Relaxed structures: Fm-3m Co2MnSi(110) on F-43m ZnSe(110)

1 cell of Co2MnSi(110) on 1 of ZnSe(110), with [1-10] along [1-10]; the film is strained by +1.3% and +1.3% in the plane and −1.4% along its normal. The learned potential PET-MAD placed the film on the substrate, for up to three pairs of terminations. DFT then relaxed up to 6 Å on each side of the interface, with the rest of the substrate held and the rest of the film rigid, and the same atoms of each slab alone.

The slab of F-43m ZnSe(110) alone (10 Se and 10 Zn atoms), relaxed in r2SCAN+rVV10:
20
Lattice="3.9914 0 0 0 5.6447 0 0 0 32" pbc="T T F"
Se 3.988 4.357 6.868
Zn 1.991 3.236 7.501
Zn 0.001 5.633 8.937
Se 1.995 1.408 9.038
Zn 1.997 2.833 11.037
Se 0.001 4.252 10.993
Zn 0 0 13.006
Se 1.996 1.411 13.006
Zn 1.996 2.822 15.002
Se 0 4.234 15.002
Zn 0 0 16.998
Se 1.996 1.411 16.998
Zn 1.996 2.822 18.994
Se 0 4.234 18.994
Zn 0.003 0.015 20.962
Se 1.997 1.432 21.009
Se 0 4.234 22.96
Zn 1.995 2.816 23.062
Zn 3.991 0.419 24.494
Se 1.996 1.538 25.132

The strained slab of Fm-3m Co2MnSi(110) alone (12 Co, 6 Mn and 6 Si atoms), relaxed in r2SCAN+rVV10:
24
Lattice="3.9914 0 0 0 5.6447 0 0 0 23.04" pbc="T T F"
Mn 3.42 1.256 6.561
Co 1.425 2.746 6.644
Co 1.425 5.411 6.644
Si 3.42 4.079 6.716
Si 1.425 1.256 8.533
Co 3.42 2.655 8.596
Mn 1.425 4.079 8.601
Co 3.42 5.502 8.596
Mn 3.42 1.256 10.544
Co 1.425 2.654 10.537
Si 3.42 4.079 10.533
Co 1.425 5.503 10.537
Si 1.425 1.256 12.491
Co 3.42 2.667 12.491
Mn 1.425 4.079 12.491
Co 3.42 5.49 12.491
Mn 3.42 1.256 14.434
Co 1.425 2.667 14.434
Si 3.42 4.079 14.434
Co 1.425 5.49 14.434
Si 1.425 1.256 16.376
Co 3.42 2.667 16.376
Mn 1.425 4.079 16.376
Co 3.42 5.49 16.376
